Relaxed structures from a DFT study of an adlayer of CO on Ni/Si-terminated NiSi(010) (axes b < a < c)

They can include metastable forms and reference structures, such as a clean host or a free molecule. Learned potentials proposed many of the starting structures, and made any amorphous part.

A slab (C6Ni40O6Si40), relaxed in rev-vdW-DF2 with the first 32 atoms held:
92
Lattice="11.2008 0 0 -5.6004 10.3126 0 0 0 22.5" pbc="T T F"
Ni 1.742 0.04 6
Ni 7.342 0.04 6
Si -0.473 0.931 6
Si 5.128 0.931 6
Ni 1.058 2.618 6
Ni 6.659 2.618 6
Si 3.273 3.509 6
Si 8.873 3.509 6
Ni 1.742 5.196 6
Ni 7.343 5.196 6
Si -0.473 6.087 6
Si 5.128 6.087 6
Ni 1.058 7.774 6
Ni 6.659 7.774 6
Si -2.328 8.666 6
Si 3.273 8.666 6
Si 2.328 1.647 7.682
Si 7.928 1.647 7.682
Ni -1.058 2.538 7.682
Ni 4.542 2.538 7.682
Si 0.473 4.225 7.682
Si 6.073 4.225 7.682
Ni -1.742 5.117 7.682
Ni 3.858 5.117 7.682
Si -3.273 6.803 7.682
Si 2.328 6.803 7.682
Ni -1.058 7.695 7.682
Ni 4.542 7.695 7.682
Si 0.473 9.382 7.682
Si 6.073 9.382 7.682
Ni -1.742 10.273 7.682
Ni 3.858 10.273 7.682
Si -0.484 0.909 9.349
Si 5.187 0.938 9.301
Ni 1.041 2.62 9.316
Ni 6.673 2.639 9.335
Si 3.272 3.525 9.341
Si -0.418 6.101 9.294
Ni 1.079 7.804 9.346
Ni 6.641 7.782 9.337
Si -2.35 8.677 9.339
Ni 1.704 0.05 9.415
Ni 7.365 0.051 9.378
Si 8.858 3.495 9.355
Ni 1.763 5.209 9.375
Ni 7.325 5.216 9.407
Si 5.117 6.096 9.37
Si 3.283 8.66 9.374
Ni 3.88 0.005 10.906
Ni -1.728 5.14 10.902
Si 2.357 1.75 10.996
Ni 4.582 2.522 10.959
Si 0.489 4.123 11.017
Si -3.232 6.903 11.039
Ni -1.003 7.691 10.984
Si 7.903 1.653 11.096
Ni -1.05 2.476 11.054
Si 6.088 4.177 11.074
Ni 3.893 5.095 11.078
Si 2.274 6.8 11.08
Ni 4.498 7.665 11.12
Si 6.046 9.294 11.078
Si 0.47 9.397 11.067
Ni 3.865 10.251 11.066
Ni 1.795 0.081 12.429
Ni 1.779 5.115 12.534
Ni 7.433 5.274 12.463
Si -0.347 5.944 12.53
Si 8.89 3.578 12.584
Si 5.351 6.142 12.642
Si -2.267 8.751 12.573
Ni 7.243 0.127 12.676
Si -0.304 0.932 12.655
Si 5.069 0.977 12.746
Ni 1.151 2.612 12.796
Ni 6.744 2.687 12.807
Ni 0.992 7.776 12.802
Si 3.151 8.479 12.79
Ni 6.797 7.857 12.859
Si 3.43 2.855 13.006
C 3.55 4.715 13.128
C 3.313 10.159 13.489
O 4.383 5.473 13.896
O 9.915 0.553 14.024
C 0.703 3.086 14.469
C 6.324 3.075 14.52
C 0.565 8.172 14.514
C 6.356 8.193 14.565
O 6.183 3.305 15.636
O 0.474 3.355 15.564
O 0.369 8.388 15.626
O 6.118 8.418 15.666

A slab (C6Ni40O6Si40), relaxed in rev-vdW-DF2 with the first 32 atoms held:
92
Lattice="11.2008 0 0 -5.6004 10.3126 0 0 0 22.5" pbc="T T F"
Ni 1.742 0.04 6
Ni 7.342 0.04 6
Si -0.473 0.931 6
Si 5.128 0.931 6
Ni 1.058 2.618 6
Ni 6.659 2.618 6
Si 3.273 3.509 6
Si 8.873 3.509 6
Ni 1.742 5.196 6
Ni 7.343 5.196 6
Si -0.473 6.087 6
Si 5.128 6.087 6
Ni 1.058 7.774 6
Ni 6.659 7.774 6
Si -2.328 8.666 6
Si 3.273 8.666 6
Si 2.328 1.647 7.682
Si 7.928 1.647 7.682
Ni -1.058 2.538 7.682
Ni 4.542 2.538 7.682
Si 0.473 4.225 7.682
Si 6.073 4.225 7.682
Ni -1.742 5.117 7.682
Ni 3.858 5.117 7.682
Si -3.273 6.803 7.682
Si 2.328 6.803 7.682
Ni -1.058 7.695 7.682
Ni 4.542 7.695 7.682
Si 0.473 9.382 7.682
Si 6.073 9.382 7.682
Ni -1.742 10.273 7.682
Ni 3.858 10.273 7.682
Si 5.164 0.924 9.321
Ni 1.038 2.606 9.343
Si 3.225 3.504 9.313
Si -0.47 6.076 9.342
Si 5.187 6.123 9.301
Ni 1.05 7.788 9.319
Ni 7.361 0.036 9.369
Ni 1.728 0.059 9.386
Si -0.478 0.92 9.362
Ni 6.678 2.639 9.373
Si 8.877 3.519 9.354
Ni 1.72 5.213 9.361
Ni 7.359 5.219 9.35
Ni 6.679 7.811 9.368
Si -2.339 8.668 9.355
Si 3.28 8.674 9.354
Ni 4.565 2.558 10.929
Ni 3.862 5.162 10.864
Si 7.922 1.609 11.046
Si 0.51 4.124 11.04
Si 2.324 6.882 11.013
Ni -1.049 7.638 11.013
Ni 4.574 7.692 10.992
Si 0.482 9.288 11.044
Ni -1.746 10.281 10.99
Si 2.367 1.706 11.066
Ni -1.085 2.52 11.077
Si 6.051 4.317 11.055
Ni -1.75 5.1 11.062
Si -3.338 6.74 11.113
Si -5.075 9.373 11.126
Ni 3.909 10.243 11.084
Si 5.295 0.877 12.514
Ni 6.598 2.683 12.531
Ni 1.813 5.202 12.482
Si -2.38 8.624 12.546
Ni 1.792 10.295 12.543
Si -0.261 1.01 12.619
Si 8.706 3.49 12.617
Si 3.435 3.6 12.615
Si -0.325 5.984 12.581
Ni 1.868 0.123 12.761
Si 4.941 6.073 12.771
Ni 1.094 7.738 12.816
Ni 6.666 7.785 12.787
Ni 1.225 2.702 12.856
Ni 7.191 5.228 12.86
Si 3.374 8.033 13.005
C 3.548 9.888 13.145
O 10.001 0.331 13.892
C 2.364 0.457 14.47
C 0.675 3.192 14.496
C 6.174 8.184 14.489
C 0.618 8.275 14.468
C 7.706 5.47 14.576
O 0.367 8.595 15.544
O 2.639 0.648 15.57
O 0.359 3.509 15.555
O 5.981 8.385 15.604
O 7.986 5.609 15.682

A slab (C8Ni40O8Si40), relaxed in rev-vdW-DF2 with the first 32 atoms held:
96
Lattice="11.2008 0 0 -5.6004 10.3126 0 0 0 22.5" pbc="T T F"
Ni 1.742 0.04 6
Ni 7.342 0.04 6
Si -0.473 0.931 6
Si 5.128 0.931 6
Ni 1.058 2.618 6
Ni 6.659 2.618 6
Si 3.273 3.509 6
Si 8.873 3.509 6
Ni 1.742 5.196 6
Ni 7.343 5.196 6
Si -0.473 6.087 6
Si 5.128 6.087 6
Ni 1.058 7.774 6
Ni 6.659 7.774 6
Si -2.328 8.666 6
Si 3.273 8.666 6
Si 2.328 1.647 7.682
Si 7.928 1.647 7.682
Ni -1.058 2.538 7.682
Ni 4.542 2.538 7.682
Si 0.473 4.225 7.682
Si 6.073 4.225 7.682
Ni -1.742 5.117 7.682
Ni 3.858 5.117 7.682
Si -3.273 6.803 7.682
Si 2.328 6.803 7.682
Ni -1.058 7.695 7.682
Ni 4.542 7.695 7.682
Si 0.473 9.382 7.682
Si 6.073 9.382 7.682
Ni -1.742 10.273 7.682
Ni 3.858 10.273 7.682
Si -0.461 0.942 9.336
Si 5.182 0.949 9.302
Ni 1.055 2.64 9.332
Si -0.455 6.09 9.33
Si 5.14 6.075 9.348
Ni 1.063 7.791 9.349
Si -2.335 8.645 9.346
Ni 1.729 0.046 9.381
Ni 7.363 0.049 9.36
Ni 6.675 2.648 9.352
Si 3.298 3.525 9.371
Si 8.883 3.511 9.37
Ni 1.742 5.202 9.394
Ni 7.342 5.211 9.407
Ni 6.661 7.774 9.351
Si 3.285 8.659 9.359
Ni -1.716 10.287 10.887
Si 7.912 1.646 11.044
Si 2.366 1.714 10.985
Ni -1.701 5.109 10.998
Si 2.347 6.816 11.024
Si 6.06 9.318 11.045
Si 0.48 9.364 11.048
Ni 3.902 10.265 11.008
Ni -1.059 2.504 11.087
Ni 4.592 2.508 11.055
Si 0.462 4.171 11.062
Si 6.094 4.189 11.097
Ni 3.927 5.094 11.071
Si -3.219 6.864 11.069
Ni -1.011 7.678 11.075
Ni 4.569 7.651 11.07
Ni 1.779 0.095 12.402
Ni 1.81 5.2 12.521
Ni 7.383 0.065 12.575
Si -0.288 0.947 12.632
Ni 7.426 5.258 12.556
Si -0.264 6.088 12.606
Si 5.385 6.165 12.636
Si 5.219 0.803 12.653
Si 3.287 8.505 12.737
Si -2.242 8.8 12.657
Ni 1.152 2.648 12.769
Ni 6.681 2.588 12.791
Si 3.325 3.21 12.833
Si 8.82 3.319 12.763
Ni 1.157 7.795 12.773
Ni 6.826 7.88 12.824
C 3.486 4.954 13.325
C -2.192 4.968 13.507
C 3.394 10.141 13.51
O 9.965 0.586 14.032
O -1.195 5.689 14.011
O 4.396 5.698 13.972
C -1.386 10.022 14.005
C 0.711 3.032 14.471
C 6.286 2.961 14.517
C 0.879 8.012 14.544
C 6.406 8.241 14.538
O -1.604 10.217 15.165
O 6.12 3.175 15.632
O 0.488 3.265 15.572
O 6.187 8.471 15.641
O 0.812 8.083 15.687

A slab (C8Ni40O8Si40), relaxed in rev-vdW-DF2 with the first 32 atoms held:
96
Lattice="11.2008 0 0 -5.6004 10.3126 0 0 0 22.5" pbc="T T F"
Ni 1.742 0.04 6
Ni 7.342 0.04 6
Si -0.473 0.931 6
Si 5.128 0.931 6
Ni 1.058 2.618 6
Ni 6.659 2.618 6
Si 3.273 3.509 6
Si 8.873 3.509 6
Ni 1.742 5.196 6
Ni 7.343 5.196 6
Si -0.473 6.087 6
Si 5.128 6.087 6
Ni 1.058 7.774 6
Ni 6.659 7.774 6
Si -2.328 8.666 6
Si 3.273 8.666 6
Si 2.328 1.647 7.682
Si 7.928 1.647 7.682
Ni -1.058 2.538 7.682
Ni 4.542 2.538 7.682
Si 0.473 4.225 7.682
Si 6.073 4.225 7.682
Ni -1.742 5.117 7.682
Ni 3.858 5.117 7.682
Si -3.273 6.803 7.682
Si 2.328 6.803 7.682
Ni -1.058 7.695 7.682
Ni 4.542 7.695 7.682
Si 0.473 9.382 7.682
Si 6.073 9.382 7.682
Ni -1.742 10.273 7.682
Ni 3.858 10.273 7.682
Si -0.455 0.926 9.33
Si 5.182 0.955 9.305
Ni 1.055 2.638 9.338
Si 8.853 3.476 9.333
Si -0.412 6.105 9.291
Si -2.346 8.634 9.335
Ni 1.727 0.043 9.367
Ni 7.365 0.048 9.38
Ni 6.667 2.644 9.372
Si 3.306 3.517 9.379
Ni 1.772 5.208 9.371
Ni 7.319 5.197 9.376
Si 5.129 6.087 9.359
Ni 1.075 7.803 9.354
Ni 6.647 7.787 9.355
Si 3.296 8.66 9.373
Ni -1.742 5.11 10.84
Ni -1.734 10.273 10.85
Si 2.346 1.696 10.99
Ni -1.039 2.511 11.049
Si 0.457 4.207 11.024
Si -3.252 6.837 11.018
Si 2.325 6.809 11.048
Ni -1.026 7.653 11.048
Ni 3.919 10.258 11.03
Si 7.935 1.641 11.07
Ni 4.581 2.506 11.096
Si 6.12 4.185 11.133
Ni 3.936 5.108 11.082
Ni 4.56 7.677 11.104
Si 6.107 9.348 11.095
Si 0.455 9.353 11.056
Ni 1.825 0.121 12.555
Ni 7.353 0.058 12.585
Si 5.237 0.852 12.632
Si -0.294 0.964 12.626
Si 8.888 3.474 12.63
Ni 1.758 5.218 12.561
Ni 7.43 5.278 12.593
Si -0.386 5.966 12.613
Si -2.254 8.65 12.638
Ni 1.114 2.68 12.741
Si 5.344 6.167 12.664
Ni 6.751 2.615 12.836
Si 3.281 3.297 12.789
Ni 1.062 7.749 12.793
Ni 6.8 7.865 12.799
Si 3.212 8.474 12.767
C 3.427 4.994 13.397
C 3.38 10.135 13.476
C -1.819 5.085 13.618
C -1.805 10.277 13.609
O 9.954 0.571 14.01
O 4.361 5.741 14.014
O 2.953 0.509 14.367
O -2.647 5.629 14.39
C 0.724 3.028 14.467
C 0.677 8.116 14.518
C 6.408 8.223 14.521
C 6.364 2.999 14.556
O 0.547 3.228 15.583
O 0.515 8.317 15.637
O 6.203 8.443 15.627
O 6.178 3.23 15.665

A slab (C8Ni40O8Si40), relaxed in rev-vdW-DF2 with the first 32 atoms held:
96
Lattice="11.2008 0 0 -5.6004 10.3126 0 0 0 22.5" pbc="T T F"
Ni 1.742 0.04 6
Ni 7.342 0.04 6
Si -0.473 0.931 6
Si 5.128 0.931 6
Ni 1.058 2.618 6
Ni 6.659 2.618 6
Si 3.273 3.509 6
Si 8.873 3.509 6
Ni 1.742 5.196 6
Ni 7.343 5.196 6
Si -0.473 6.087 6
Si 5.128 6.087 6
Ni 1.058 7.774 6
Ni 6.659 7.774 6
Si -2.328 8.666 6
Si 3.273 8.666 6
Si 2.328 1.647 7.682
Si 7.928 1.647 7.682
Ni -1.058 2.538 7.682
Ni 4.542 2.538 7.682
Si 0.473 4.225 7.682
Si 6.073 4.225 7.682
Ni -1.742 5.117 7.682
Ni 3.858 5.117 7.682
Si -3.273 6.803 7.682
Si 2.328 6.803 7.682
Ni -1.058 7.695 7.682
Ni 4.542 7.695 7.682
Si 0.473 9.382 7.682
Si 6.073 9.382 7.682
Ni -1.742 10.273 7.682
Ni 3.858 10.273 7.682
Si -0.43 0.955 9.31
Si 5.171 0.955 9.31
Ni 1.063 2.653 9.331
Ni 6.663 2.653 9.331
Si -2.339 8.634 9.342
Si 3.261 8.635 9.342
Ni 1.745 0.044 9.363
Ni 7.346 0.045 9.364
Si 3.291 3.527 9.374
Si 8.892 3.527 9.374
Ni 1.737 5.21 9.418
Ni 7.338 5.21 9.418
Si -0.469 6.076 9.352
Si 5.131 6.077 9.352
Ni 1.055 7.773 9.351
Ni 6.655 7.773 9.351
Ni -1.727 10.282 10.887
Ni 3.873 10.282 10.888
Si 2.33 1.697 10.996
Si 7.931 1.698 10.996
Si 0.446 9.328 11.023
Si 6.046 9.328 11.023
Ni -1.046 2.507 11.066
Ni 4.554 2.507 11.066
Si 0.471 4.17 11.086
Si 6.07 4.169 11.086
Ni -1.69 5.094 11.067
Ni 3.91 5.095 11.064
Si -3.236 6.851 11.071
Si 2.365 6.851 11.071
Ni -1.032 7.663 11.077
Ni 4.569 7.663 11.077
Ni 1.749 0.08 12.404
Ni 7.349 0.08 12.403
Ni 1.813 5.216 12.529
Ni 7.413 5.214 12.528
Si -0.224 6.153 12.627
Si 5.376 6.152 12.627
Si -0.4 0.805 12.655
Si 5.201 0.804 12.654
Si -2.259 8.801 12.661
Si 3.343 8.802 12.662
Ni 1.078 2.583 12.784
Ni 6.678 2.584 12.785
Si 3.25 3.196 12.841
Si 8.851 3.19 12.845
Ni 1.222 7.858 12.833
Ni 6.823 7.857 12.833
C -2.126 4.932 13.336
C 3.471 4.935 13.345
O -1.201 5.661 13.966
O 4.4 5.663 13.969
C -1.403 10.025 14.008
C 4.204 10.019 14.011
C 0.656 2.942 14.502
C 6.249 2.948 14.499
C 0.964 8.057 14.606
C 6.571 8.05 14.607
O -1.612 10.214 15.17
O 4.002 10.202 15.176
O 0.464 3.172 15.609
O 6.05 3.182 15.604
O 0.893 8.143 15.747
O 6.506 8.131 15.749

A slab (C8Ni40O8Si40), relaxed in rev-vdW-DF2 with the first 32 atoms held:
96
Lattice="11.2008 0 0 -5.6004 10.3126 0 0 0 22.5" pbc="T T F"
Ni 1.742 0.04 6
Ni 7.342 0.04 6
Si -0.473 0.931 6
Si 5.128 0.931 6
Ni 1.058 2.618 6
Ni 6.659 2.618 6
Si 3.273 3.509 6
Si 8.873 3.509 6
Ni 1.742 5.196 6
Ni 7.343 5.196 6
Si -0.473 6.087 6
Si 5.128 6.087 6
Ni 1.058 7.774 6
Ni 6.659 7.774 6
Si -2.328 8.666 6
Si 3.273 8.666 6
Si 2.328 1.647 7.682
Si 7.928 1.647 7.682
Ni -1.058 2.538 7.682
Ni 4.542 2.538 7.682
Si 0.473 4.225 7.682
Si 6.073 4.225 7.682
Ni -1.742 5.117 7.682
Ni 3.858 5.117 7.682
Si -3.273 6.803 7.682
Si 2.328 6.803 7.682
Ni -1.058 7.695 7.682
Ni 4.542 7.695 7.682
Si 0.473 9.382 7.682
Si 6.073 9.382 7.682
Ni -1.742 10.273 7.682
Ni 3.858 10.273 7.682
Ni 1.742 0.042 9.347
Si -0.427 0.949 9.314
Si 5.172 0.962 9.304
Ni 1.062 2.65 9.338
Ni 6.663 2.65 9.334
Si -0.46 6.069 9.345
Si 5.134 6.09 9.345
Si -2.349 8.624 9.328
Ni 7.353 0.047 9.372
Si 3.285 3.514 9.376
Si 8.893 3.525 9.373
Ni 1.743 5.214 9.41
Ni 7.335 5.2 9.409
Ni 1.061 7.775 9.351
Ni 6.654 7.786 9.361
Si 3.276 8.643 9.352
Ni -1.744 10.267 10.848
Ni 3.901 10.288 10.916
Si 2.298 1.664 11.008
Si 7.942 1.698 11.002
Ni 3.9 5.108 11.022
Si -3.253 6.813 11.047
Ni -1.033 7.65 11.045
Si 0.436 9.329 11.013
Ni -1.037 2.512 11.06
Ni 4.528 2.49 11.09
Si 0.478 4.187 11.08
Si 6.047 4.16 11.08
Ni -1.687 5.085 11.075
Si 2.384 6.874 11.07
Ni 4.593 7.693 11.098
Si 6.115 9.36 11.086
Ni 7.34 0.073 12.404
Ni 7.398 5.191 12.522
Ni 1.816 5.255 12.533
Ni 1.797 0.1 12.578
Si 5.214 0.817 12.625
Si 5.355 6.128 12.621
Si -0.229 6.162 12.621
Si -2.268 8.647 12.636
Si -0.409 0.828 12.683
Si 3.347 8.814 12.68
Ni 1.056 2.609 12.765
Ni 6.675 2.587 12.789
Si 3.214 3.292 12.783
Ni 6.819 7.817 12.827
Ni 1.21 7.874 12.823
Si 8.861 3.156 12.867
C -2.116 4.92 13.286
C 3.417 4.972 13.453
C -1.824 10.264 13.614
O -1.213 5.659 13.948
O 4.395 5.691 13.995
C 4.218 10.001 14.045
O 2.931 0.501 14.369
C 0.681 2.968 14.498
C 6.228 2.994 14.487
C 0.813 8.204 14.548
C 6.567 8.027 14.598
O 4.037 10.172 15.213
O 0.526 3.185 15.613
O 6.008 3.249 15.584
O 6.506 8.108 15.741
O 0.619 8.411 15.66

A slab (C10Ni40O10Si40), relaxed in rev-vdW-DF2 with the first 32 atoms held:
100
Lattice="11.2008 0 0 -5.6004 10.3126 0 0 0 22.5" pbc="T T F"
Ni 1.742 0.04 6
Ni 7.342 0.04 6
Si -0.473 0.931 6
Si 5.128 0.931 6
Ni 1.058 2.618 6
Ni 6.659 2.618 6
Si 3.273 3.509 6
Si 8.873 3.509 6
Ni 1.742 5.196 6
Ni 7.343 5.196 6
Si -0.473 6.087 6
Si 5.128 6.087 6
Ni 1.058 7.774 6
Ni 6.659 7.774 6
Si -2.328 8.666 6
Si 3.273 8.666 6
Si 2.328 1.647 7.682
Si 7.928 1.647 7.682
Ni -1.058 2.538 7.682
Ni 4.542 2.538 7.682
Si 0.473 4.225 7.682
Si 6.073 4.225 7.682
Ni -1.742 5.117 7.682
Ni 3.858 5.117 7.682
Si -3.273 6.803 7.682
Si 2.328 6.803 7.682
Ni -1.058 7.695 7.682
Ni 4.542 7.695 7.682
Si 0.473 9.382 7.682
Si 6.073 9.382 7.682
Ni -1.742 10.273 7.682
Ni 3.858 10.273 7.682
Si -0.442 0.945 9.326
Si 5.159 0.945 9.326
Ni 1.056 2.639 9.343
Ni 6.657 2.639 9.343
Si -0.452 6.089 9.332
Si 5.149 6.089 9.333
Si -2.333 8.647 9.333
Si 3.267 8.647 9.333
Ni 1.744 0.046 9.352
Ni 7.344 0.046 9.352
Si 3.276 3.504 9.369
Si 8.876 3.504 9.369
Ni 1.742 5.21 9.406
Ni 7.343 5.21 9.406
Ni 1.066 7.796 9.363
Ni 6.666 7.796 9.363
Ni -1.751 10.275 10.927
Ni 3.85 10.276 10.927
Si 2.288 1.647 11.033
Si 7.889 1.648 11.032
Ni -1.698 5.097 11.01
Ni 3.903 5.097 11.01
Si -3.206 6.859 11.047
Si 2.394 6.859 11.047
Ni 4.593 7.694 11.05
Ni -1.065 2.497 11.069
Ni 4.535 2.497 11.07
Si 0.455 4.171 11.068
Si 6.055 4.172 11.068
Ni -1.007 7.694 11.05
Si 0.499 9.373 11.087
Si 6.1 9.373 11.087
Ni 1.806 5.237 12.501
Ni 7.407 5.237 12.501
Si -0.246 6.159 12.572
Si 5.355 6.159 12.572
Ni 1.746 0.082 12.691
Ni 7.346 0.083 12.691
Si 5.124 0.807 12.673
Si 10.724 0.807 12.673
Si -2.217 8.786 12.678
Si 3.383 8.786 12.678
Ni 1.05 2.595 12.781
Ni 6.651 2.595 12.781
Si 3.229 3.272 12.789
Si 8.83 3.273 12.788
Ni 1.261 7.818 12.823
Ni 6.861 7.818 12.823
C -2.166 4.982 13.38
C 3.434 4.982 13.379
O -1.211 5.723 13.943
O 4.388 5.723 13.942
C -1.135 9.75 14.049
C 4.464 9.751 14.05
C 1.955 0.475 14.439
C 7.555 0.479 14.438
C 0.577 3.146 14.443
C 6.18 3.152 14.441
C 1.156 7.708 14.625
C 6.753 7.708 14.625
O -0.993 9.697 15.23
O 4.604 9.698 15.231
O 0.349 3.485 15.514
O 5.955 3.495 15.512
O 1.935 0.628 15.578
O 7.536 0.635 15.577
O 1.231 7.562 15.76
O 6.824 7.562 15.76

A slab (C10Ni40O10Si40), relaxed in rev-vdW-DF2 with the first 32 atoms held:
100
Lattice="11.2008 0 0 -5.6004 10.3126 0 0 0 22.5" pbc="T T F"
Ni 1.742 0.04 6
Ni 7.342 0.04 6
Si -0.473 0.931 6
Si 5.128 0.931 6
Ni 1.058 2.618 6
Ni 6.659 2.618 6
Si 3.273 3.509 6
Si 8.873 3.509 6
Ni 1.742 5.196 6
Ni 7.343 5.196 6
Si -0.473 6.087 6
Si 5.128 6.087 6
Ni 1.058 7.774 6
Ni 6.659 7.774 6
Si -2.328 8.666 6
Si 3.273 8.666 6
Si 2.328 1.647 7.682
Si 7.928 1.647 7.682
Ni -1.058 2.538 7.682
Ni 4.542 2.538 7.682
Si 0.473 4.225 7.682
Si 6.073 4.225 7.682
Ni -1.742 5.117 7.682
Ni 3.858 5.117 7.682
Si -3.273 6.803 7.682
Si 2.328 6.803 7.682
Ni -1.058 7.695 7.682
Ni 4.542 7.695 7.682
Si 0.473 9.382 7.682
Si 6.073 9.382 7.682
Ni -1.742 10.273 7.682
Ni 3.858 10.273 7.682
Si 5.145 0.911 9.339
Ni 6.662 2.621 9.348
Si 3.232 3.506 9.317
Si 8.849 3.478 9.322
Ni 7.341 5.192 9.321
Si -0.422 6.107 9.304
Ni 6.642 7.795 9.346
Si -2.325 8.687 9.345
Ni 1.742 0.063 9.359
Ni 7.337 0.051 9.384
Si -0.471 0.936 9.362
Ni 1.053 2.635 9.385
Ni 1.74 5.214 9.366
Si 5.121 6.096 9.354
Ni 1.075 7.808 9.386
Si 3.263 8.658 9.354
Ni 4.55 2.541 10.936
Ni -1.733 5.109 10.894
Ni -1.052 2.568 11.03
Si 6.08 4.213 11.019
Ni 3.821 5.083 10.988
Si -3.262 6.761 10.958
Ni -1.019 7.663 11.012
Si 6.068 9.362 11.042
Si 2.304 1.643 11.121
Si 7.911 1.668 11.099
Si 0.512 4.224 11.098
Si 2.279 6.781 11.115
Ni 4.48 7.651 11.092
Si 0.451 9.411 11.112
Ni -1.755 10.306 11.055
Ni 3.815 10.256 11.052
Si -0.393 0.912 12.515
Ni 6.649 7.744 12.531
Si -2.46 8.607 12.458
Si -0.446 5.967 12.636
Si 3.068 8.726 12.619
Si 5.098 1.105 12.684
Si 3.292 3.409 12.695
Si 8.935 3.664 12.671
Ni 7.271 5.272 12.665
Ni 7.246 0.126 12.829
Ni 1.054 2.621 12.796
Ni 6.782 2.715 12.793
Ni 1.784 5.176 12.789
Si 5.02 5.716 12.814
Ni 0.965 7.775 12.787
Ni -3.921 10.303 12.824
C 4.908 7.495 13.228
O 4.056 8.267 13.949
C -1.234 4.712 14.029
C 4 2.038 14.069
C 7.564 6.148 14.226
C 7.837 0.435 14.508
C 6.545 3.199 14.52
C 2.208 5.512 14.518
C 0.443 8.099 14.49
C 0.847 2.684 14.603
C -3.771 10.095 14.62
O -1.182 4.748 15.221
O 3.887 1.993 15.252
O 7.639 6.548 15.306
O 8.208 0.605 15.582
O 6.531 3.466 15.637
O 2.415 5.687 15.634
O 0.136 8.296 15.579
O 0.834 2.647 15.749
O -3.779 9.873 15.745

A slab (C10Ni40O10Si40), relaxed in rev-vdW-DF2 with the first 32 atoms held:
100
Lattice="11.2008 0 0 -5.6004 10.3126 0 0 0 22.5" pbc="T T F"
Ni 1.742 0.04 6
Ni 7.342 0.04 6
Si -0.473 0.931 6
Si 5.128 0.931 6
Ni 1.058 2.618 6
Ni 6.659 2.618 6
Si 3.273 3.509 6
Si 8.873 3.509 6
Ni 1.742 5.196 6
Ni 7.343 5.196 6
Si -0.473 6.087 6
Si 5.128 6.087 6
Ni 1.058 7.774 6
Ni 6.659 7.774 6
Si -2.328 8.666 6
Si 3.273 8.666 6
Si 2.328 1.647 7.682
Si 7.928 1.647 7.682
Ni -1.058 2.538 7.682
Ni 4.542 2.538 7.682
Si 0.473 4.225 7.682
Si 6.073 4.225 7.682
Ni -1.742 5.117 7.682
Ni 3.858 5.117 7.682
Si -3.273 6.803 7.682
Si 2.328 6.803 7.682
Ni -1.058 7.695 7.682
Ni 4.542 7.695 7.682
Si 0.473 9.382 7.682
Si 6.073 9.382 7.682
Ni -1.742 10.273 7.682
Ni 3.858 10.273 7.682
Si -0.444 0.939 9.327
Si 5.152 0.935 9.334
Ni 1.051 2.635 9.342
Ni 6.651 2.623 9.347
Si 8.849 3.473 9.345
Si -0.414 6.112 9.297
Si 5.133 6.093 9.35
Si 3.264 8.65 9.336
Si -2.324 8.651 9.341
Ni 1.741 0.043 9.355
Ni 7.338 0.048 9.369
Si 3.273 3.507 9.365
Ni 1.76 5.213 9.391
Ni 7.32 5.205 9.385
Ni 1.075 7.81 9.369
Ni 6.659 7.8 9.358
Ni -1.738 5.121 10.842
Ni -1.752 10.278 10.943
Ni 3.841 10.27 10.929
Si 2.271 1.645 11.039
Si 6.041 4.149 11.042
Si 0.44 4.173 11.041
Si -3.198 6.883 11.026
Si 7.911 1.667 11.074
Ni -1.062 2.496 11.077
Ni 4.517 2.492 11.061
Ni 3.896 5.09 11.063
Si 2.358 6.838 11.074
Ni -1 7.691 11.062
Ni 4.562 7.699 11.053
Si 0.487 9.384 11.109
Si 6.099 9.353 11.089
Ni 7.369 5.244 12.388
Ni 1.755 5.208 12.52
Si 8.899 3.615 12.631
Si -0.378 6.003 12.578
Si 5.336 6.191 12.59
Ni 1.752 0.062 12.688
Ni 7.331 0.11 12.708
Si 10.731 0.767 12.67
Si 5.127 0.869 12.686
Si -2.186 8.791 12.707
Si 3.305 8.763 12.673
Ni 1.035 2.578 12.802
Ni 6.71 2.662 12.808
Si 3.226 3.224 12.819
Ni 1.16 7.762 12.819
Ni 6.882 7.811 12.84
C 3.456 4.971 13.27
C -1.531 5.03 13.889
O 4.351 5.725 13.93
C 4.44 9.689 14.035
C -1.109 9.806 14.066
C 1.936 0.411 14.447
C 7.591 0.541 14.439
C 0.648 3.081 14.5
C 6.237 3.22 14.467
C 1.067 7.634 14.623
C 6.777 7.655 14.635
O -1.902 5.36 14.981
O 4.596 9.617 15.212
O -0.965 9.766 15.246
O 6.007 3.583 15.53
O 1.9 0.529 15.589
O 7.61 0.712 15.576
O 0.511 3.374 15.601
O 1.145 7.481 15.757
O 6.816 7.495 15.768
